Relaxed structures from a DFT study of an O vacancy in amorphous Ga-Zn oxide (Ga:Zn = 1:1)

They can include metastable forms and reference structures, such as a clean host or a free molecule. Learned potentials proposed many of the starting structures, and made any amorphous part.

A periodic cell (Ga36O89Zn36, charge +2), relaxed in r2SCAN:
161
Lattice="12.6926 0 0 0 12.6926 0 0 0 12.6926" pbc="T T T"
Ga 10.565 6.123 0.006
Zn 10.736 2.781 0.121
O 5.686 2.996 0.237
O 7.436 0.27 0.295
O 2.051 3.341 0.354
O 11.668 4.681 0.397
Ga 7.432 6.746 0.489
O 11.654 7.541 0.535
O 4.332 0.006 0.563
Ga 2.912 9.432 0.565
O 8.788 3.08 0.705
Ga 1.179 1.791 0.791
O 9.027 6.038 1.003
Ga 5.587 8.828 1.175
O 8.895 10.68 1.162
Ga 8.277 1.472 1.416
O 12.161 2.199 1.367
O 2.273 10.957 1.482
Zn 7.063 11.53 1.503
O 11.948 11.52 1.495
O 4.043 5.335 1.598
O 6.212 7.196 1.784
O 3.689 8.366 1.871
Zn 2.856 3.93 2.049
Ga 3.317 12.429 2.04
Ga 5.842 2.977 2.132
Ga 10.155 11.653 2.057
O 9.718 0.729 2.242
O 2.031 1.042 2.253
Zn 12.134 4.214 2.268
Ga 12.158 7.679 2.292
O 5.973 10.243 2.324
O 6.745 4.536 2.388
Zn 8.765 4.562 2.382
O 0.974 8.725 2.408
Ga 0.689 10.622 2.358
O 6.858 1.541 2.614
Ga 5.409 5.836 2.702
Zn 11.103 1.836 3.036
O 4.298 2.965 3.157
O 10.449 3.657 3.165
O 1.276 3.865 3.179
O 12.357 6.058 3.239
Ga 2.612 8.178 3.328
O 10.902 8.289 3.452
O 4.176 12.222 3.683
Zn 6.003 0.372 3.949
Zn 1.513 1.969 3.883
O 10.228 11.386 3.915
O 7.842 8.692 4.012
O 7.465 11.746 4.045
O 8.855 5.563 4.11
Ga 6.654 10.023 4.055
O 0.72 11.085 4.088
Zn 10.485 6.588 4.192
Ga 1.119 5.386 4.258
O 2.513 6.588 4.271
Zn 9.623 9.357 4.266
O 12.417 1.332 4.396
O 5.522 6.488 4.366
Zn 7.421 6.849 4.596
Zn 11.925 12.055 4.628
O 2.844 9.392 4.671
Ga 4.335 2.799 4.995
Zn 9.989 4.157 5.033
Ga 3.798 10.944 4.982
Ga 8.885 11.847 5.244
O 5.722 1.651 5.389
O 2.683 2.063 5.483
O 5.496 10.388 5.477
Zn 4.073 6.364 5.586
Zn 1.275 10.073 5.66
O 0.747 4.655 5.861
O 4.275 4.339 6.045
O 9.34 10.216 5.997
O 10.668 2.774 6.146
O 10.648 5.949 6.056
Ga 12.094 1.648 6.239
O 7.79 7.027 6.486
O 2.7 11.448 6.454
O 11.805 12.491 6.507
O 8.497 0.359 6.577
Zn 1.939 3.533 6.821
Zn 2.321 0.704 6.874
Ga 6.603 1.556 6.987
O 12.647 9.656 6.976
Zn 12.186 5.454 7.073
Ga 9.358 6.543 7.222
O 4.57 7.272 7.222
Zn 5.973 10.825 7.287
Zn 9.561 1.897 7.427
O 0.773 1.991 7.427
O 7.865 2.838 7.4
Zn 6.416 7.018 7.729
Ga 9.351 9.674 7.727
Ga 4.63 4.141 7.859
Ga 12.126 11.296 7.857
O 6.149 0.023 7.975
O 0.669 6.668 8.08
O 5.332 2.448 8.22
Ga 0.591 8.448 8.245
O 9.861 8.007 8.262
O 7.684 10.349 8.257
O 2.913 4.027 8.441
O 2.332 9.185 8.404
Zn 8.2 12.226 8.391
O 8.962 5.281 8.512
Ga 3.97 8.363 8.543
Ga 2.864 11.042 8.5
O 3.223 0.227 8.553
O 5.994 5.136 8.626
Ga 7.53 4.089 8.699
O 4.79 10.077 8.669
O 10.512 10.838 8.668
O 10.899 1.373 8.754
O 11.6 4.532 8.765
O 0.91 11.489 8.975
Zn 12.351 2.693 9.089
Ga 4.825 0.922 9.166
O 7.063 7.69 9.545
Zn 0.388 5.493 9.6
Zn 6.603 9.566 9.801
Ga 10.032 4.51 9.931
O 8.465 0.56 9.997
Zn 9.004 7.489 10.027
O 12.686 8.848 9.964
O 4.224 7.512 10.146
Ga 2.79 3.517 10.241
O 0.952 3.549 10.347
O 8.21 3.627 10.325
Zn 10.993 9.937 10.342
Ga 10.119 1.313 10.415
Zn 5.799 6.38 10.365
Zn 2.121 0.404 10.49
O 3.522 1.856 10.595
O 2.817 11.224 10.581
Ga 1.156 10.287 10.652
O 5.527 0.213 10.768
O 10.731 3.032 10.878
O 10.108 6.089 10.925
Zn 2.809 6.612 10.906
O 3.763 4.875 11.006
O 9.649 8.943 11.198
O 7.29 10.732 11.216
Ga 7.304 12.558 11.213
O 1.024 6.184 11.299
O 12.282 10.88 11.449
Zn 4.445 11.413 11.716
Zn 0.16 7.883 11.764
O 6.546 5.59 11.999
O 1.75 8.981 11.955
O 0.953 0.624 12.066
O 10.566 0.592 12.053
Zn 7.479 3.785 12.082
Zn 4.684 1.549 12.188
Zn 0.678 4.408 12.161
Ga 8.48 9.746 12.298
Ga 12.088 12.363 12.433
O 4.597 9.698 12.535
Zn 4.756 4.769 12.614
O 7.199 8.502 12.674

A periodic cell (Ga36O89Zn36, charge +2), relaxed in HSE06:
161
Lattice="12.6926 0 0 0 12.6926 0 0 0 12.6926" pbc="T T T"
Ga 10.566 6.119 0.005
O 7.209 8.508 0.001
Zn 10.734 2.781 0.116
O 5.69 2.991 0.244
O 7.436 0.246 0.312
O 2.036 3.337 0.368
O 11.669 4.682 0.394
O 4.281 0.021 0.546
Ga 7.428 6.749 0.493
O 11.658 7.529 0.538
Ga 2.911 9.44 0.578
O 8.782 3.067 0.701
Ga 1.171 1.791 0.808
O 9.023 6.038 0.99
Ga 5.583 8.831 1.177
O 8.927 10.668 1.155
Ga 8.271 1.467 1.414
O 12.157 2.206 1.373
O 2.276 10.955 1.507
Zn 7.123 11.498 1.544
O 11.952 11.518 1.485
O 4.046 5.325 1.594
O 6.196 7.195 1.771
O 3.679 8.364 1.871
Ga 3.308 12.436 2.044
Ga 5.848 2.984 2.135
Zn 2.856 3.927 2.052
Ga 10.169 11.659 2.053
O 9.714 0.725 2.235
O 2.029 1.049 2.265
Zn 12.133 4.221 2.266
Ga 12.151 7.682 2.294
O 5.978 10.231 2.33
O 6.744 4.541 2.383
Zn 8.765 4.573 2.383
O 0.965 8.726 2.41
Ga 0.685 10.62 2.359
O 6.86 1.55 2.614
Ga 5.406 5.835 2.693
Zn 11.093 1.843 3.034
O 4.309 2.975 3.163
O 10.451 3.664 3.164
O 1.277 3.877 3.187
O 12.362 6.066 3.24
Ga 2.605 8.184 3.325
O 10.893 8.283 3.45
O 4.179 12.221 3.676
Zn 1.501 1.979 3.893
O 10.217 11.395 3.908
Zn 6.004 0.382 3.95
O 7.829 8.694 4.03
O 7.458 11.739 4.034
O 8.863 5.565 4.11
Ga 6.64 10.018 4.062
O 0.691 11.067 4.087
Zn 10.499 6.582 4.201
Zn 9.612 9.361 4.247
Ga 1.121 5.398 4.257
O 2.508 6.602 4.271
O 12.407 1.329 4.4
O 5.52 6.474 4.355
Zn 7.417 6.841 4.598
Zn 11.916 12.055 4.634
O 2.847 9.404 4.655
Ga 4.335 2.805 4.996
Zn 9.985 4.151 5.031
Ga 3.796 10.951 4.978
Ga 8.874 11.841 5.237
O 5.718 1.656 5.393
O 2.687 2.07 5.486
O 5.49 10.402 5.476
Zn 4.081 6.367 5.585
Zn 1.281 10.074 5.652
O 0.762 4.685 5.866
O 9.344 10.219 5.987
O 10.664 2.757 6.132
O 4.286 4.337 6.051
O 10.647 5.944 6.061
Ga 12.09 1.639 6.24
O 2.7 11.451 6.446
O 7.784 6.994 6.486
O 11.821 12.485 6.512
O 8.493 0.349 6.569
Zn 1.935 3.536 6.816
Zn 2.324 0.707 6.879
Ga 6.587 1.562 6.991
O 12.664 9.645 6.977
Zn 12.194 5.478 7.075
Ga 9.353 6.535 7.219
O 4.576 7.284 7.221
Zn 5.965 10.826 7.292
Zn 9.551 1.891 7.406
O 0.768 1.998 7.418
O 7.852 2.83 7.406
Zn 6.416 7.008 7.732
Ga 9.354 9.678 7.713
Ga 12.134 11.278 7.848
Ga 4.635 4.132 7.859
O 6.15 0.028 7.974
O 0.67 6.68 8.094
O 5.324 2.439 8.224
O 9.845 8.007 8.243
O 7.691 10.354 8.243
Ga 0.609 8.456 8.255
O 2.92 4.02 8.436
O 2.347 9.188 8.401
Zn 8.185 12.233 8.391
O 3.235 0.215 8.548
O 8.966 5.273 8.506
Ga 3.979 8.366 8.546
Ga 2.845 11.046 8.501
O 5.995 5.123 8.627
Ga 7.535 4.09 8.697
O 4.803 10.067 8.678
O 10.526 10.819 8.653
O 10.88 1.388 8.752
O 11.597 4.544 8.767
O 0.913 11.473 8.964
Zn 12.335 2.706 9.081
Ga 4.826 0.913 9.169
O 7.071 7.691 9.542
Zn 0.38 5.499 9.604
Zn 6.614 9.57 9.785
Ga 10.029 4.513 9.931
O 8.464 0.546 10.012
Zn 9.02 7.495 10.018
O 0.01 8.852 9.97
O 4.223 7.497 10.137
Ga 2.788 3.508 10.228
O 0.955 3.55 10.341
O 8.207 3.634 10.321
Zn 11.001 9.936 10.334
Ga 10.11 1.319 10.411
Zn 5.813 6.389 10.362
Zn 2.135 0.404 10.527
O 3.522 1.852 10.588
O 2.809 11.227 10.579
Ga 1.15 10.294 10.658
O 5.534 0.214 10.771
O 10.719 3.035 10.872
O 10.105 6.085 10.928
Zn 2.825 6.577 10.904
O 3.757 4.849 11.013
O 9.654 8.948 11.192
O 7.305 10.725 11.21
Ga 7.305 12.547 11.229
O 1.031 6.185 11.298
O 12.277 10.902 11.43
Zn 4.434 11.416 11.726
Zn 0.181 7.881 11.778
O 10.576 0.606 12.043
O 6.546 5.596 12.001
O 1.735 9.015 11.98
O 0.95 0.626 12.086
Zn 7.485 3.791 12.081
Zn 4.69 1.551 12.183
Zn 0.685 4.408 12.157
Ga 8.486 9.74 12.293
Ga 12.085 12.369 12.428
O 4.591 9.701 12.546
Zn 4.766 4.761 12.613

A periodic cell (Ga36O89Zn36, charge +2), relaxed in r2SCAN:
161
Lattice="12.6926 0 0 0 12.6926 0 0 0 12.6926" pbc="T T T"
O 11.017 7.983 0.04
O 4.218 9.327 0.038
Ga 10.591 6.084 0.088
Zn 10.62 2.728 0.245
O 5.636 2.966 0.22
Ga 7.445 6.752 0.27
O 7.656 12.622 0.259
O 1.882 3.555 0.438
O 4.272 12.56 0.368
Ga 2.446 9.205 0.728
Zn 7.258 10.617 0.722
Ga 1.197 1.893 0.785
O 8.695 2.936 0.764
O 8.985 6.059 1.137
O 9.259 10.461 1.09
Ga 8.152 1.246 1.405
O 12.181 2.397 1.398
O 11.966 5.939 1.425
O 2.17 10.968 1.399
O 11.911 11.821 1.384
O 6.11 7.139 1.49
Ga 5.086 8.655 1.489
O 4.1 5.325 1.615
O 0.633 8.895 1.575
Ga 3.311 12.351 1.908
Ga 5.738 2.915 2.113
Zn 2.799 4.087 2.109
O 3.355 8.205 2.126
Ga 0.507 10.668 2.132
Ga 10.162 11.681 2.076
O 2.134 1.103 2.177
O 6.102 10.008 2.206
O 9.704 0.753 2.257
Zn 12.239 4.231 2.287
Ga 12.321 7.543 2.332
O 6.711 4.428 2.436
Zn 8.689 4.37 2.417
O 6.707 1.43 2.502
Ga 5.508 5.828 2.673
Zn 9.255 7.121 2.845
Zn 11.103 1.871 3.061
O 10.501 3.718 3.113
O 10.799 8.212 3.07
O 4.238 2.973 3.194
O 1.247 3.992 3.288
O 4.173 12.023 3.555
O 0.815 7.027 3.687
Ga 2.598 7.755 3.719
Zn 6.005 0.151 3.798
Zn 1.706 2.029 3.843
O 8.114 8.563 3.892
Ga 6.837 9.891 3.915
O 0.516 10.805 3.926
O 10.33 11.387 3.923
O 8.788 5.621 3.979
O 7.539 11.63 4.022
O 5.631 6.744 4.22
O 12.572 1.368 4.294
Zn 9.996 9.3 4.352
Ga 1.339 5.403 4.517
O 3.01 6.155 4.557
Zn 12.069 12.124 4.563
Zn 7.454 6.802 4.763
O 2.825 9.225 4.782
Zn 10.194 4.472 4.895
Ga 3.867 10.767 4.925
Ga 4.519 2.754 5.015
O 5.856 1.497 5.247
Ga 8.943 11.784 5.19
O 5.6 10.198 5.344
O 2.796 2.146 5.518
Zn 1.245 10.019 5.55
Zn 4.531 6.24 5.727
O 9.326 10.113 5.941
O 10.743 2.816 5.969
O 4.799 4.273 6.047
O 0.737 4.564 5.989
Ga 12.213 1.762 6.112
O 10.64 5.886 6.112
O 2.691 11.45 6.301
O 11.86 12.602 6.427
O 8.603 0.315 6.525
O 7.758 6.847 6.621
Zn 2.455 0.708 6.824
Ga 6.727 1.395 6.856
Zn 2.029 3.519 6.925
O 12.587 9.651 6.854
Zn 12.148 5.453 7.127
Zn 6.04 10.594 7.239
Zn 9.693 1.913 7.259
Ga 9.382 6.419 7.273
O 0.81 2.002 7.421
O 4.74 7.216 7.353
O 7.929 2.646 7.567
Ga 9.382 9.601 7.683
Ga 12.165 11.318 7.695
O 6.272 12.532 7.845
O 5.301 2.215 7.923
Ga 4.859 3.987 7.865
O 0.631 6.694 8.049
Zn 6.532 7.133 7.976
O 9.9 7.944 8.228
Ga 0.506 8.479 8.184
O 7.706 10.166 8.318
Ga 2.85 11.014 8.35
Zn 8.283 12.076 8.299
O 3.118 4.055 8.411
O 2.242 9.127 8.396
O 4.567 10.137 8.375
O 10.48 10.963 8.423
O 3.281 0.191 8.521
Ga 3.936 8.379 8.521
O 9.016 5.235 8.681
Ga 7.759 3.922 8.842
O 0.926 11.462 8.838
O 10.797 1.731 8.895
O 6.14 4.82 8.914
Ga 4.975 0.744 8.97
Zn 12.47 2.737 9.019
O 11.613 4.584 8.956
Zn 0.526 5.574 9.589
O 7.06 7.612 9.749
O 12.517 8.979 9.847
O 8.533 0.136 10.04
Zn 9.037 7.569 9.984
O 4.18 7.562 10.136
Ga 2.868 3.638 10.235
O 1.024 3.678 10.243
Ga 10.203 4.709 10.161
Zn 10.95 10.239 10.165
Ga 9.732 1.477 10.333
Zn 5.589 6.231 10.341
Zn 7.189 9.475 10.26
O 8.753 3.245 10.447
Ga 1.128 10.319 10.532
Zn 2.289 0.405 10.605
O 5.759 0.757 10.613
O 2.806 11.213 10.574
O 3.411 1.965 10.688
O 9.334 9.455 10.752
O 3.717 5.068 11.046
O 9.713 6.212 11.109
Zn 2.676 6.951 11.053
Ga 7.16 12.465 11.211
O 12.25 11.054 11.341
O 0.877 6.295 11.356
O 6.436 10.77 11.444
Zn 12.626 8.016 11.676
O 1.694 8.879 11.738
Zn 4.399 10.989 11.787
O 10.661 1.062 11.876
O 6.625 5.449 11.915
O 0.94 0.774 12.042
O 11.196 4.351 11.954
Zn 4.673 1.484 12.11
Zn 7.475 3.693 12.147
Zn 0.537 4.466 12.085
Ga 12.045 12.568 12.298
Zn 4.73 4.741 12.609
O 7.815 8.488 12.627
Ga 9.554 9.093 12.569

A periodic cell (Ga36O89Zn36, charge +2), relaxed in HSE06:
161
Lattice="12.6926 0 0 0 12.6926 0 0 0 12.6926" pbc="T T T"
O 11.017 7.98 0.031
O 4.213 9.338 0.049
Ga 10.591 6.086 0.088
Zn 10.621 2.725 0.235
O 5.638 2.961 0.223
Ga 7.445 6.753 0.28
O 7.651 12.629 0.258
O 4.254 12.566 0.371
O 1.855 3.556 0.456
Ga 2.444 9.215 0.733
Zn 7.263 10.612 0.72
Ga 1.184 1.895 0.8
O 8.695 2.929 0.759
O 8.987 6.063 1.136
O 9.264 10.462 1.081
Ga 8.152 1.247 1.404
O 12.17 2.399 1.404
O 11.964 5.944 1.425
O 2.166 10.967 1.421
O 11.902 11.807 1.375
O 6.103 7.141 1.486
Ga 5.08 8.655 1.489
O 4.109 5.316 1.615
O 0.629 8.895 1.579
Ga 3.304 12.356 1.913
Ga 5.744 2.919 2.114
Zn 2.8 4.086 2.107
O 3.351 8.202 2.118
Ga 0.499 10.663 2.134
Ga 10.159 11.681 2.07
O 2.135 1.111 2.183
O 6.108 9.993 2.206
O 9.701 0.749 2.25
Zn 12.241 4.235 2.289
Ga 12.323 7.541 2.334
O 6.715 4.43 2.422
Zn 8.693 4.373 2.419
O 6.713 1.436 2.501
Ga 5.513 5.824 2.666
Zn 9.267 7.112 2.854
Zn 11.092 1.879 3.063
O 10.504 3.725 3.117
O 10.806 8.2 3.081
O 4.252 2.982 3.198
O 1.251 4.001 3.296
O 4.175 12.022 3.551
O 0.821 7.026 3.68
Ga 2.596 7.762 3.711
Zn 6.007 0.162 3.8
Zn 1.694 2.033 3.85
O 8.11 8.566 3.9
Ga 6.833 9.889 3.916
O 0.488 10.797 3.923
O 10.311 11.393 3.917
O 8.787 5.617 3.981
O 7.525 11.624 4.039
O 5.639 6.713 4.22
O 12.563 1.36 4.295
Zn 9.988 9.305 4.344
Ga 1.352 5.412 4.516
O 3.009 6.177 4.56
Zn 12.051 12.121 4.561
Zn 7.458 6.798 4.765
O 2.821 9.237 4.755
Zn 10.185 4.464 4.904
Ga 3.868 10.767 4.917
Ga 4.518 2.758 5.016
O 5.858 1.51 5.249
Ga 8.932 11.78 5.193
O 5.593 10.192 5.339
O 2.802 2.141 5.517
Zn 1.248 10.026 5.538
Zn 4.531 6.236 5.729
O 9.335 10.12 5.942
O 10.746 2.796 5.959
O 0.762 4.593 5.996
Ga 12.211 1.745 6.111
O 4.784 4.266 6.062
O 10.635 5.876 6.124
O 2.698 11.445 6.293
O 11.879 12.59 6.428
O 8.602 0.315 6.522
O 7.764 6.832 6.621
Zn 2.461 0.699 6.821
Ga 6.73 1.404 6.852
Zn 2.033 3.516 6.922
O 12.603 9.645 6.856
Zn 12.161 5.475 7.119
Zn 6.03 10.595 7.237
Zn 9.687 1.919 7.253
Ga 9.383 6.417 7.279
O 4.748 7.237 7.346
O 0.804 2.008 7.411
O 7.927 2.656 7.557
Ga 9.386 9.607 7.68
Ga 12.175 11.305 7.692
O 6.275 12.534 7.827
O 5.317 2.208 7.934
Ga 4.861 3.973 7.876
Zn 6.539 7.161 7.959
O 0.626 6.705 8.062
O 9.887 7.948 8.222
Ga 0.521 8.486 8.19
O 7.712 10.172 8.31
Zn 8.27 12.081 8.298
O 3.125 4.032 8.417
O 2.253 9.127 8.396
O 4.565 10.137 8.38
Ga 2.851 11.013 8.354
O 10.494 10.952 8.42
O 3.293 0.183 8.51
Ga 3.94 8.379 8.526
O 9.014 5.237 8.685
Ga 7.763 3.924 8.836
O 0.933 11.449 8.831
O 10.786 1.737 8.893
O 6.14 4.801 8.923
Ga 4.983 0.726 8.956
Zn 12.46 2.745 9.008
O 11.604 4.588 8.96
Zn 0.507 5.577 9.593
O 7.064 7.62 9.737
O 12.531 8.985 9.848
O 8.515 0.153 10.038
Zn 9.04 7.566 9.983
O 4.182 7.544 10.126
Ga 2.859 3.633 10.236
O 1.019 3.681 10.238
Ga 10.198 4.71 10.163
Zn 10.957 10.233 10.16
Ga 9.727 1.479 10.327
Zn 5.612 6.236 10.333
Zn 7.208 9.481 10.258
O 8.753 3.247 10.439
Ga 1.128 10.323 10.535
Zn 2.288 0.405 10.64
O 5.736 0.72 10.607
O 2.8 11.219 10.575
O 3.394 1.967 10.707
O 9.342 9.451 10.756
O 3.703 5.056 11.058
O 9.718 6.211 11.109
Zn 2.691 6.926 11.061
Ga 7.156 12.465 11.214
O 0.88 6.3 11.35
O 12.251 11.068 11.328
O 6.448 10.768 11.448
Zn 12.638 8.019 11.679
O 1.694 8.896 11.749
Zn 4.4 10.995 11.794
O 10.662 1.063 11.861
O 6.628 5.455 11.921
O 11.19 4.356 11.956
O 0.928 0.775 12.064
Zn 4.675 1.483 12.105
Zn 0.537 4.472 12.075
Zn 7.474 3.696 12.151
Ga 12.039 12.567 12.297
Zn 4.739 4.739 12.607
O 7.826 8.478 12.628
Ga 9.557 9.088 12.569

A periodic cell (Ga36O89Zn36, charge +2), relaxed in r2SCAN:
161
Lattice="12.6926 0 0 0 12.6926 0 0 0 12.6926" pbc="T T T"
Zn 10.746 2.743 0.105
O 5.67 2.951 0.223
O 7.456 0.278 0.273
O 2.058 3.333 0.387
O 11.609 4.636 0.353
Ga 7.373 6.741 0.373
O 11.707 7.476 0.548
Ga 2.91 9.417 0.589
O 4.357 12.649 0.6
O 8.774 3.075 0.719
Ga 1.179 1.78 0.823
O 9.031 6.261 1.057
Ga 5.578 8.81 1.2
O 8.896 10.687 1.184
Ga 8.313 1.432 1.431
O 12.166 2.236 1.411
O 2.26 10.917 1.53
Zn 7.046 11.53 1.464
O 11.957 11.475 1.548
O 4.053 5.346 1.589
O 6.274 7.179 1.797
O 3.694 8.342 1.891
Ga 5.827 2.914 2.119
Zn 2.847 3.965 2.074
Ga 10.174 11.605 2.137
Ga 3.313 12.388 2.068
Zn 12.148 4.235 2.239
O 9.714 0.699 2.335
O 2.038 1.011 2.27
O 6.053 10.195 2.342
O 6.718 4.48 2.375
Zn 8.707 4.466 2.382
Ga 12.132 7.619 2.358
Ga 0.681 10.593 2.441
O 0.939 8.698 2.513
O 6.862 1.494 2.611
Ga 5.427 5.818 2.697
Zn 9.092 7.389 2.771
O 10.676 8.463 3.042
Zn 11.084 1.876 3.076
O 4.286 2.958 3.138
O 10.428 3.719 3.164
O 1.291 3.844 3.209
O 12.417 6.013 3.19
Ga 2.606 8.149 3.351
O 4.21 12.165 3.69
Zn 1.499 1.958 3.88
O 8.778 5.81 3.855
Zn 6.028 0.313 3.961
O 8.015 8.634 3.995
Ga 6.788 9.975 4.045
O 10.336 11.372 3.996
O 7.526 11.715 4.054
O 0.774 11.105 4.157
Ga 1.1 5.38 4.277
O 2.521 6.555 4.284
O 12.404 1.351 4.417
O 5.481 6.486 4.363
Zn 9.97 9.272 4.551
Zn 10.322 4.837 4.738
Zn 7.332 6.786 4.738
O 2.879 9.348 4.696
Zn 12.017 12.06 4.804
Ga 4.296 2.805 4.971
Ga 3.852 10.875 4.989
Ga 8.96 11.82 5.227
O 5.661 1.625 5.362
O 2.665 2.063 5.48
O 5.582 10.322 5.454
Zn 4.033 6.372 5.603
Zn 1.278 9.984 5.706
O 0.716 4.651 5.88
O 4.261 4.331 6.05
O 10.777 3.049 6.112
O 10.686 6.116 6.084
O 9.345 10.194 6.059
Ga 12.088 1.791 6.227
O 8.561 0.389 6.501
O 2.76 11.416 6.457
Zn 9.266 2.185 6.587
O 7.765 7.027 6.556
O 11.671 12.662 6.594
Zn 2.345 0.685 6.837
Zn 1.919 3.544 6.835
O 12.608 9.454 6.841
Ga 6.388 1.602 7.022
Zn 12.142 5.445 7.111
Ga 9.383 6.593 7.236
O 4.537 7.268 7.242
O 7.67 2.897 7.289
Zn 6.005 10.797 7.277
O 0.788 1.992 7.429
Zn 6.378 7.054 7.78
Ga 9.421 9.742 7.819
Ga 4.58 4.172 7.872
O 6.141 0.035 7.977
O 0.655 6.627 8.146
Ga 0.527 8.433 8.191
O 5.212 2.449 8.266
O 9.832 8.041 8.333
O 7.718 10.417 8.27
Ga 11.948 11.997 8.299
Zn 8.195 12.327 8.325
O 3.214 0.217 8.534
O 2.871 4.053 8.468
O 8.983 5.257 8.478
O 2.299 9.207 8.468
Ga 2.842 11.044 8.466
O 5.965 5.142 8.623
Ga 3.934 8.372 8.564
Ga 7.521 4.127 8.658
O 4.828 10.048 8.663
O 11.61 4.425 8.81
O 10.513 10.905 8.789
O 0.921 11.565 9.015
Ga 4.766 0.908 9.228
O 11.494 0.89 9.216
Zn 12.428 2.616 9.177
Zn 0.406 5.434 9.617
O 7.037 7.688 9.588
Zn 6.616 9.586 9.788
Ga 10.01 4.437 9.913
O 8.542 0.548 9.985
O 0.009 8.817 9.97
Zn 8.975 7.472 10.059
O 4.196 7.498 10.156
Ga 2.8 3.485 10.26
O 8.154 3.608 10.279
Zn 5.744 6.342 10.349
Zn 2.002 0.34 10.45
O 0.973 3.532 10.412
Zn 11.029 9.867 10.375
Ga 10.222 1.134 10.505
O 3.477 1.797 10.617
Ga 1.184 10.234 10.636
O 2.833 11.203 10.576
O 5.548 0.2 10.779
O 10.662 2.917 10.835
Zn 2.79 6.588 10.908
O 3.79 4.851 10.993
O 9.995 6.005 10.952
O 7.327 10.733 11.217
Ga 7.341 12.558 11.186
O 1.025 6.149 11.332
O 9.672 8.892 11.254
O 12.317 10.863 11.453
Zn 4.434 11.392 11.717
Zn 0.183 7.863 11.777
Zn 7.445 3.685 12.038
O 6.538 5.534 11.969
O 1.775 8.95 11.966
O 0.944 0.603 12.113
O 10.563 0.545 12.218
Zn 4.645 1.496 12.207
Zn 0.685 4.403 12.209
Ga 8.5 9.751 12.313
Ga 12.111 12.3 12.502
Zn 4.732 4.718 12.622
O 4.599 9.694 12.57
Ga 10.578 6.132 12.676
O 7.182 8.519 12.663
